Relaxed structures from a DFT study of randomly placed Zr atoms on Al sites in Al3Zr (Pm-3m); 5.8 per 100 lattice sites, or 8% of the Al sites

They can include metastable forms, forms that only their symmetry keeps from distorting, and reference structures, such as a clean host or a free molecule. Many lattices were held, and may come from another functional. Learned potentials proposed many of the starting structures, and made any amorphous part.

A periodic cell (144 Al and 64 Zr atoms), relaxed in PBEsol with the lattice free:
208
Lattice="-0.0107 -12.3912 -8.2539 -0.006 -8.2423 12.353 -16.4545 -0.0136 -0.001" pbc="T T T"
Al -14.397 -12.365 -6.184
Al -10.278 -12.365 -6.201
Al -6.184 -12.364 -6.212
Al -2.09 -12.381 -6.191
Al -12.335 -10.329 -6.213
Al -8.201 -10.35 -6.195
Al -4.134 -10.321 -6.186
Zr -0.035 -10.333 -6.201
Al -10.295 -14.47 -4.152
Al -14.398 -14.458 -4.126
Al -2.082 -14.451 -4.139
Al -6.148 -14.442 -4.115
Zr -16.444 -12.472 -4.061
Zr -12.337 -12.428 -4.134
Zr -8.251 -12.44 -4.121
Al -10.278 -10.367 -4.124
Al -2.052 -10.361 -4.126
Al -14.422 -10.307 -4.129
Al -6.196 -10.336 -4.127
Zr -12.243 -8.325 -4.13
Zr -4.067 -8.28 -4.077
Zr -0.103 -8.265 -4.124
Zr -14.379 -6.22 -4.1
Zr -4.125 -12.367 -4.034
Zr -8.26 -8.281 -3.976
Zr -10.262 -16.532 -2.051
Al -6.198 -16.521 -2.067
Al -2.059 -16.522 -2.057
Al -16.45 -14.47 -2.051
Al -12.345 -14.488 -2.056
Al -8.216 -14.491 -2.093
Al -4.139 -14.48 -2.07
Al -14.383 -12.371 -2.059
Al -10.31 -12.41 -2.08
Al -2.04 -12.384 -2.061
Al -12.362 -10.351 -2.072
Al -16.428 -10.335 -2.059
Al -2.075 -8.271 -2.062
Al -16.457 -6.192 -2.062
Al -12.349 -6.181 -2.06
Al -8.228 -6.153 -2.067
Al -4.141 -6.172 -2.086
Al -14.414 -4.146 -2.067
Al -10.286 -4.142 -2.068
Zr -6.176 -4.14 -2.107
Al -2.05 -4.133 -2.063
Al -6.201 -12.397 -2.047
Al -8.245 -10.371 -2.03
Al -4.127 -10.336 -2.043
Al -10.288 -8.262 -2.036
Zr -14.393 -8.235 -2.031
Al -6.179 -8.232 -2.039
Zr -4.106 -16.497 0.001
Zr -0.014 -16.49 0
Al -14.414 -14.452 -0.023
Al -10.307 -14.458 -0.004
Al -2.056 -14.461 0.004
Al -6.151 -14.427 -0.027
Zr -4.048 -12.466 -0.02
Zr -12.358 -12.394 0.01
Zr -8.297 -12.448 -0.011
Zr -0.017 -12.402 0.002
Al -10.283 -10.355 -0.015
Al -2.079 -10.353 -0.002
Al -14.414 -10.32 -0.015
Zr -6.178 -10.326 -0.019
Zr -8.312 -8.205 0.02
Zr -4.043 -8.206 0.014
Al -14.387 -6.199 0.006
Al -10.303 -6.188 -0.015
Al -6.195 -6.177 -0.009
Al -2.054 -6.193 -0.015
Zr -4.08 -4.196 0.014
Zr -12.293 -4.1 0.006
Zr -8.313 -4.143 0.035
Al -14.406 -2.089 -0.019
Al -10.28 -2.056 -0.015
Al -6.148 -2.083 -0.027
Al -2.088 -2.038 0.002
Zr -12.424 -16.512 0.065
Zr -8.145 -16.433 0.099
Zr -12.257 -8.291 0.054
Zr -0.109 -8.286 0.052
Zr -0.029 -4.157 0.078
Al -16.461 -18.577 2.033
Al -12.358 -18.611 2.032
Al -8.259 -18.622 2
Al -4.129 -18.574 2.016
Al -14.413 -16.514 2.047
Al -10.305 -16.536 2.018
Al -6.152 -16.504 2.038
Al -2.073 -16.505 2.035
Al -14.418 -12.39 2.047
Al -6.17 -12.348 2.041
Al -16.456 -10.359 2.045
Al -12.376 -10.348 2.04
Al -8.202 -10.325 2.034
Al -4.148 -10.329 2.031
Al -14.414 -8.288 2.05
Al -6.162 -8.266 2.026
Al -10.289 -4.133 2.044
Al -6.137 -4.106 2.024
Al -12.35 -2.045 2.036
Al -8.199 -2.036 2.029
Al -12.347 -14.434 2.054
Al -8.227 -14.397 2.061
Al -4.126 -14.427 2.058
Al -0.012 -14.438 2.053
Al -10.297 -12.399 2.062
Al -2.067 -12.382 2.063
Al -10.299 -8.262 2.068
Al -2.07 -8.282 2.065
Al -12.343 -6.201 2.079
Al -8.207 -6.2 2.062
Al -4.154 -6.199 2.084
Al -0.02 -6.19 2.07
Al -14.386 -4.115 2.06
Al -2.089 -4.116 2.069
Zr -4.108 -2.024 2.072
Al -0.014 -2.043 2.057
Zr -8.237 -16.526 3.926
Zr -4.16 -20.56 4.009
Zr -12.364 -16.531 4.016
Zr -4.102 -16.499 4.026
Zr -0.023 -16.454 4.027
Zr -8.164 -4.076 3.987
Zr -16.446 -20.631 4.083
Al -14.411 -18.578 4.128
Al -10.289 -18.586 4.1
Al -6.205 -18.569 4.122
Al -2.071 -18.57 4.1
Al -10.297 -14.449 4.141
Al -6.188 -14.439 4.144
Al -2.074 -14.431 4.124
Zr -12.356 -12.364 4.086
Zr -4.113 -12.364 4.124
Zr -0.02 -12.37 4.098
Zr -8.241 -12.339 4.108
Al -14.421 -10.342 4.119
Al -10.294 -10.33 4.104
Al -6.167 -10.309 4.089
Al -2.078 -10.32 4.091
Zr -12.325 -8.374 4.1
Zr -8.256 -8.308 4.061
Zr -0.069 -8.34 4.108
Zr -4.093 -8.248 4.122
Zr -14.426 -6.213 4.081
Al -10.308 -6.179 4.131
Al -6.183 -6.209 4.096
Al -2.037 -6.193 4.127
Zr -12.345 -4.062 4.053
Zr -0.045 -4.057 4.128
Al -14.4 -14.449 4.153
Zr -4.098 -4.187 4.176
Zr -10.193 -16.544 6.14
Al -2.081 -16.49 6.141
Al -10.285 -12.42 6.142
Al -2.083 -12.383 6.139
Al -14.393 -8.238 6.146
Al -12.355 -6.174 6.148
Al -14.42 -16.517 6.181
Zr -6.241 -16.521 6.177
Al -16.453 -14.463 6.167
Al -12.318 -14.497 6.171
Al -8.217 -14.471 6.157
Al -4.176 -14.479 6.16
Al -14.387 -12.41 6.188
Al -6.192 -12.394 6.163
Al -16.446 -10.325 6.17
Al -12.38 -10.322 6.179
Al -8.219 -10.293 6.156
Al -4.144 -10.284 6.157
Al -10.298 -8.216 6.178
Al -6.198 -8.233 6.168
Al -2.07 -8.236 6.172
Al -16.442 -6.186 6.157
Zr -8.251 -6.165 6.171
Al -4.14 -6.182 6.179
Al -14.386 -4.17 6.157
Zr -4.066 -12.357 8.13
Zr -0.075 -12.366 8.145
Al -10.294 -14.455 8.203
Al -6.183 -14.443 8.204
Al -2.088 -14.437 8.222
Zr -12.273 -12.307 8.224
Zr -8.31 -12.339 8.167
Al -14.433 -10.335 8.248
Al -10.308 -10.298 8.228
Al -6.161 -10.322 8.219
Al -2.061 -10.284 8.227
Zr -4.104 -8.218 8.216
Zr -0.02 -8.179 8.192
Al -14.398 -6.199 8.209
Al -10.302 -6.192 8.203
Al -6.175 -6.191 8.205
Al -2.059 -6.164 8.22
Zr -12.365 -8.286 8.262
Zr -8.256 -8.316 8.277
Al -12.389 -10.32 10.3
Al -8.207 -10.334 10.296
Al -4.141 -10.321 10.284
Zr -0.03 -10.323 10.299
Al -14.421 -8.273 10.287
Al -6.184 -8.283 10.275
Al -2.054 -8.26 10.283
Al -10.301 -8.249 10.285
Zr -12.321 -8.272 12.334
Zr -8.257 -8.266 12.307

A periodic cell (144 Al and 64 Zr atoms), relaxed in PBEsol with the lattice free:
208
Lattice="-12.3603 -8.2413 -4.1174 -8.2342 4.1168 12.3421 -4.1143 12.3486 -8.2256" pbc="T T T"
Al -14.428 4.097 -10.283
Al -12.354 6.12 -10.266
Al -10.26 8.228 -10.248
Zr -12.223 8.141 -8.259
Al -14.434 2.063 -8.224
Zr -16.41 4.148 -8.244
Zr -12.372 4.096 -8.217
Al -10.274 6.125 -8.211
Al -14.417 6.176 -8.223
Zr -8.209 8.201 -8.224
Al -6.154 10.282 -8.201
Al -14.432 -0.006 -6.156
Zr -10.331 -0.027 -6.166
Al -16.519 2.054 -6.182
Al -12.35 2.065 -6.159
Al -8.249 2.059 -6.174
Al -18.542 4.072 -6.186
Al -14.416 4.121 -6.154
Al -10.307 4.079 -6.168
Al -16.497 6.145 -6.164
Al -12.351 6.165 -6.161
Al -8.226 6.177 -6.177
Zr -14.441 8.217 -6.201
Al -10.274 8.237 -6.176
Al -6.163 12.304 -6.158
Al -12.359 -2.06 -6.137
Al -6.152 8.25 -6.145
Al -8.201 10.268 -6.145
Al -4.142 10.28 -6.15
Zr -8.163 0.004 -4.187
Zr -8.204 4.215 -4.177
Zr -12.456 -4.224 -4.113
Al -14.429 -2.071 -4.107
Zr -16.485 -0.01 -4.102
Zr -12.519 0.073 -4.066
Al -10.275 2.041 -4.098
Al -18.548 2.052 -4.139
Al -14.457 2.081 -4.134
Al -6.151 2.07 -4.147
Zr -16.473 4.092 -4.097
Zr -12.379 4.132 -4.092
Zr -4.144 4.167 -4.057
Al -18.553 6.109 -4.098
Al -2.049 6.146 -4.094
Al -14.414 6.19 -4.113
Al -10.298 6.154 -4.116
Al -6.162 6.215 -4.104
Zr -16.552 8.131 -4.131
Zr -12.267 8.212 -4.067
Zr -8.305 8.162 -4.104
Zr -4.048 8.179 -4.082
Al -10.276 10.286 -4.108
Zr -6.182 10.285 -4.11
Zr -8.312 12.414 -4.109
Zr -10.348 -2.091 -4.018
Al -12.352 -6.228 -2.093
Al -10.324 -4.212 -2.051
Al -14.47 -4.114 -2.068
Al -16.487 -2.052 -2.054
Al -10.261 0.07 -2.059
Al -16.507 2.046 -2.07
Al -12.325 2.099 -2.053
Al -4.105 2.063 -2.051
Al -14.412 4.127 -2.066
Al -10.262 4.097 -2.064
Al -2.062 4.118 -2.058
Al -14.444 8.282 -2.078
Al -6.191 8.278 -2.057
Zr -16.594 10.322 -2.065
Al -12.376 10.305 -2.062
Al -8.207 10.29 -2.063
Al -8.254 14.389 -2.057
Al -12.468 -2.055 -2.048
Al -8.174 -2.017 -2.044
Al -14.468 0.002 -2.048
Zr -6.124 0.048 -2.036
Zr -8.164 2.104 -2.046
Al -18.541 4.111 -2.048
Al -6.157 4.135 -2.035
Al -20.555 6.169 -2.034
Al -16.49 6.151 -2.022
Al -12.357 6.178 -2.05
Al -8.224 6.171 -2.034
Al -4.134 6.191 -2.027
Al -18.529 8.136 -2.01
Al -10.298 8.24 -2.036
Al -10.3 12.337 -2.041
Zr -12.542 -4.218 -0.067
Zr -10.343 -2.097 -0.092
Al -14.461 -6.233 0.004
Zr -16.509 -4.121 -0.009
Al -14.449 -2.054 -0.008
Al -6.154 -2.055 0.02
Zr -16.501 -0.006 -0.006
Zr -12.443 0.08 -0.006
Al -2.06 2.044 -0.008
Al -18.532 2.076 -0.011
Al -14.42 2.066 -0.025
Al -10.283 2.076 -0.04
Al -6.155 2.084 0.007
Zr -16.397 4.039 -0.008
Zr -20.67 4.052 -0.018
Zr -12.354 4.145 0.002
Zr -4.085 4.163 0.02
Zr -18.528 6.095 0.043
Al -22.671 6.151 -0.003
Al -14.396 6.163 -0.014
Al -10.297 6.184 0.006
Al -6.17 6.203 0
Zr -12.323 8.203 0.016
Zr -8.25 8.23 0.025
Al -14.43 10.288 -0.029
Al -10.285 10.271 -0.024
Zr -8.26 12.342 0.011
Al -10.292 14.405 0.014
Zr -8.24 0.008 0.113
Zr -4.037 0.008 0.061
Zr -8.231 4.215 0.085
Zr -20.661 8.191 0.074
Zr -16.392 8.188 0.073
Al -18.526 10.227 0.078
Zr -12.28 12.336 0.068
Al -14.451 -4.114 2.022
Al -16.501 -2.069 2.035
Al -12.366 -2.093 2.013
Al -8.274 -2.103 2.046
Al -18.549 -0.019 2.044
Al -14.436 -0.02 2
Al -10.312 -0.021 2.036
Al -6.161 -0.014 2.048
Al -16.504 2.059 2.041
Al -12.317 2.096 2.02
Al -22.67 4.103 2.05
Al -6.172 8.241 2.045
Al -12.353 10.285 2.045
Al -8.225 10.293 2.038
Al -20.585 2.033 2.055
Al -8.249 2.086 2.051
Al -4.129 2.077 2.053
Al -18.545 4.086 2.065
Al -14.404 4.129 2.052
Al -10.301 4.135 2.074
Al -6.161 4.129 2.056
Al -20.597 6.15 2.063
Al -16.468 6.158 2.063
Al -12.332 6.174 2.057
Al -8.242 6.186 2.067
Al -18.518 8.171 2.08
Al -14.393 8.236 2.056
Al -10.284 8.223 2.073
Al -16.451 10.271 2.08
Al -14.396 12.35 2.071
Al -10.294 12.341 2.059
Al -12.345 14.419 2.062
Zr -16.494 -4.2 4.007
Al -14.422 -2.07 3.987
Zr -16.462 0.052 3.99
Zr -12.449 0.104 3.971
Zr -12.42 8.248 4.047
Zr -8.151 8.238 4.049
Al -18.496 -2.067 4.128
Al -10.338 -2.085 4.109
Zr -8.135 0.019 4.058
Al -18.545 2.083 4.103
Al -14.424 2.089 4.132
Al -10.286 2.054 4.111
Al -6.182 2.08 4.135
Zr -20.685 4.116 4.086
Zr -16.384 4.11 4.078
Zr -12.366 4.125 4.08
Zr -8.217 4.114 4.091
Al -18.527 6.144 4.12
Al -14.403 6.185 4.119
Al -10.285 6.198 4.135
Al -6.177 6.17 4.114
Zr -16.433 8.254 4.136
Al -14.398 10.316 4.146
Al -10.294 10.273 4.111
Zr -12.349 12.357 4.08
Zr -20.549 -0.023 4.153
Al -18.489 -4.108 6.15
Zr -16.335 -2.056 6.135
Zr -10.318 -0.023 6.131
Al -12.336 2.039 6.148
Al -20.573 -2.089 6.155
Al -18.497 -0.017 6.202
Al -14.418 0.111 6.161
Al -16.493 2.035 6.189
Al -8.269 2.031 6.166
Al -14.368 4.124 6.153
Al -10.28 4.109 6.157
Al -6.21 4.129 6.161
Al -12.32 6.203 6.163
Al -8.248 6.182 6.167
Al -14.386 8.218 6.173
Zr -10.278 8.246 6.162
Al -12.338 10.285 6.155
Al -18.5 -2.071 8.172
Al -10.266 2.039 8.221
Al -14.399 2.086 8.209
Zr -12.283 4.104 8.169
Zr -8.213 4.103 8.237
Al -10.278 6.191 8.206
Zr -16.408 -0.034 8.301
Zr -12.384 0.056 8.361
Al -12.311 2.088 10.316
Al -10.285 4.109 10.267
Zr -8.229 4.105 12.308

A periodic cell (144 Al and 64 Zr atoms), relaxed in PBEsol with the lattice free:
208
Lattice="-4.1049 12.3866 -0.0007 -0.0039 -0.0003 -16.4929 -16.4302 -4.1322 -0.004" pbc="T T T"
Al -14.358 -2.075 -16.47
Al -10.275 -2.065 -16.479
Zr -16.408 -0.041 -16.477
Zr -8.24 4.133 -16.487
Al -10.287 6.205 -16.479
Zr -16.402 8.289 -16.479
Zr -12.34 8.278 -16.489
Al -10.274 10.323 -16.46
Al -6.172 10.324 -16.488
Zr -12.272 4.133 -16.436
Zr -4.132 4.172 -16.427
Zr -4.153 8.247 -16.446
Zr -16.42 4.116 -16.344
Al -14.34 0.035 -14.464
Al -10.253 -0.02 -14.451
Al -2.081 0.002 -14.459
Al -16.43 2.046 -14.457
Al -12.322 2.077 -14.455
Al -8.203 2.054 -14.454
Al -2.084 4.109 -14.47
Al -18.47 8.206 -14.459
Al -4.127 10.301 -14.459
Al -16.454 -2.092 -14.441
Al -12.303 -2.063 -14.412
Al -6.169 -0.026 -14.435
Al -4.12 2.048 -14.447
Al -18.501 4.113 -14.442
Al -14.355 4.117 -14.436
Al -10.266 4.141 -14.443
Al -6.2 4.109 -14.441
Al -16.412 6.194 -14.449
Al -12.304 6.215 -14.439
Al -8.223 6.192 -14.437
Al -4.131 6.182 -14.43
Al -6.191 8.234 -14.434
Al -14.351 8.272 -14.448
Al -10.258 8.273 -14.429
Al -12.312 10.321 -14.423
Zr -8.21 10.294 -14.421
Zr -16.487 0.046 -12.545
Zr -12.24 0.128 -12.461
Zr -4.151 12.261 -12.453
Zr -14.358 -2.087 -12.408
Al -10.313 -2.07 -12.352
Zr -8.229 0.012 -12.379
Al -10.254 2.081 -12.388
Al -6.188 2.061 -12.384
Al -2.018 2.05 -12.366
Zr -12.305 4.144 -12.388
Zr -8.233 4.11 -12.408
Zr -4.151 4.094 -12.438
Zr -16.432 4.17 -12.443
Al -18.492 6.162 -12.36
Al -14.349 6.169 -12.356
Al -10.272 6.189 -12.388
Al -6.156 6.169 -12.354
Al -2.071 6.187 -12.369
Zr -16.362 8.122 -12.447
Zr -12.324 8.238 -12.38
Zr -4.101 8.248 -12.397
Al -10.267 10.316 -12.397
Al -6.183 10.288 -12.373
Zr -4.129 0.054 -12.328
Al -14.392 2.077 -12.342
Zr -8.229 8.179 -12.314
Al -2.039 4.101 -10.352
Zr -12.438 -2.06 -10.317
Al -8.225 -2.056 -10.332
Zr -16.297 -2.005 -10.327
Al -10.29 -0.013 -10.316
Al -6.178 -0.01 -10.304
Al -2.018 0.017 -10.319
Al -14.369 0.08 -10.321
Zr -16.459 2.032 -10.315
Al -8.213 2.044 -10.341
Al -4.113 2.048 -10.341
Al -12.365 2.079 -10.308
Al -18.472 4.104 -10.334
Al -14.397 4.08 -10.301
Al -10.282 4.145 -10.335
Al -6.161 4.107 -10.314
Al -16.436 6.164 -10.306
Al -12.345 6.18 -10.322
Al -8.227 6.171 -10.315
Al -4.062 6.169 -10.33
Al -18.491 8.215 -10.315
Al -6.133 8.246 -10.305
Al -14.394 8.264 -10.323
Al -10.291 8.268 -10.33
Al -8.21 10.346 -10.339
Al -4.1 10.315 -10.329
Al -10.298 -2.068 -8.269
Zr -8.226 0.014 -8.265
Zr -4.094 -0.008 -8.274
Al -2.017 2.019 -8.261
Al -10.266 2.065 -8.255
Zr -4.004 4.033 -8.303
Zr -12.299 4.144 -8.257
Zr -8.326 4.054 -8.339
Al -18.485 6.197 -8.276
Al -14.358 6.166 -8.269
Zr -6.13 6.172 -8.272
Zr -12.377 8.245 -8.326
Zr -8.216 8.336 -8.332
Zr -12.23 0.06 -8.205
Al -14.392 2.036 -8.247
Al -18.488 2.093 -8.235
Al -6.162 2.074 -8.249
Zr -16.444 4.183 -8.185
Al -10.254 6.231 -8.214
Zr -16.405 8.176 -8.179
Zr -4.064 8.354 -8.243
Al -10.284 10.325 -8.243
Al -6.17 10.326 -8.243
Zr -4.129 12.311 -8.182
Al -14.359 -2.035 -8.139
Zr -16.483 0.002 -8.138
Al -16.4 -2.071 -6.158
Al -8.208 -2.065 -6.203
Al -12.347 -2.045 -6.186
Al -10.239 -0.012 -6.179
Al -6.178 0 -6.194
Al -2.069 0.02 -6.18
Al -16.427 2.041 -6.176
Al -4.136 2.045 -6.177
Al -12.318 2.059 -6.18
Al -8.193 2.073 -6.172
Al -18.5 4.116 -6.183
Al -14.341 4.107 -6.195
Al -10.256 4.165 -6.18
Zr -6.172 4.175 -6.228
Al -16.414 6.22 -6.193
Al -12.306 6.226 -6.194
Al -8.223 6.231 -6.208
Al -4.106 6.193 -6.199
Al -6.192 8.223 -6.193
Al -18.475 8.288 -6.157
Al -14.351 8.274 -6.183
Zr -10.279 8.281 -6.178
Al -8.226 10.317 -6.178
Al -4.121 10.338 -6.165
Zr -14.37 0.027 -6.084
Al -2.071 4.119 -6.144
Zr -16.437 4.148 -4.271
Zr -4.094 -0.065 -4.153
Zr -12.262 4.144 -4.177
Zr -4.147 8.295 -4.153
Al -14.368 -2.067 -4.101
Al -10.265 -2.067 -4.127
Zr -16.509 -0.035 -4.058
Zr -12.225 -0.021 -4.06
Zr -8.249 -0.004 -4.104
Al -2.079 2.025 -4.102
Al -18.484 2.094 -4.125
Al -14.371 2.067 -4.076
Al -10.267 2.066 -4.112
Al -6.16 2.096 -4.144
Zr -4.082 4.175 -4.109
Al -18.468 6.203 -4.079
Al -14.372 6.181 -4.114
Al -10.262 6.24 -4.149
Al -6.187 6.181 -4.118
Zr -16.399 8.282 -4.143
Al -10.289 10.32 -4.124
Al -6.151 10.331 -4.111
Zr -4.108 12.37 -4.114
Zr -8.284 4.128 -4.039
Zr -12.378 8.294 -4.047
Zr -8.185 8.299 -4.006
Al -12.327 -2.078 -2.052
Al -14.377 0.004 -2.072
Al -10.276 0.016 -2.051
Al -6.172 0.011 -2.066
Al -12.363 2.091 -2.06
Zr -4.12 2.063 -2.062
Zr -18.431 4.125 -2.055
Zr -14.421 4.134 -2.069
Al -10.285 4.137 -2.059
Al -6.153 4.116 -2.061
Al -16.429 6.177 -2.061
Al -12.35 6.168 -2.058
Al -18.453 8.245 -2.066
Al -14.393 8.222 -2.052
Al -6.145 8.272 -2.055
Al -16.424 -2.089 -2.049
Al -8.204 -2.047 -2.04
Al -2.047 0.003 -2.045
Al -16.41 2.077 -2.048
Al -8.184 2.06 -2.049
Al -2.059 4.133 -2.035
Al -8.216 6.183 -2.048
Al -4.108 6.231 -2.05
Al -10.3 8.266 -2.048
Al -8.233 10.336 -2.029
Al -4.068 10.317 -2.046
Zr -8.236 8.19 -0.064
Zr -12.304 -0.009 -0.01
Zr -8.26 -0.003 -0.003
Zr -4.118 -0.005 -0.002
Al -18.471 2.066 -0.032
Al -14.366 2.061 -0.04
Al -10.269 2.065 -0.016
Al -6.17 2.06 -0.009
Al -2.059 2.055 -0.014
Al -18.466 6.187 -0.036
Al -14.371 6.185 -0.037
Al -6.178 6.184 0
Zr -20.502 8.261 -0.012
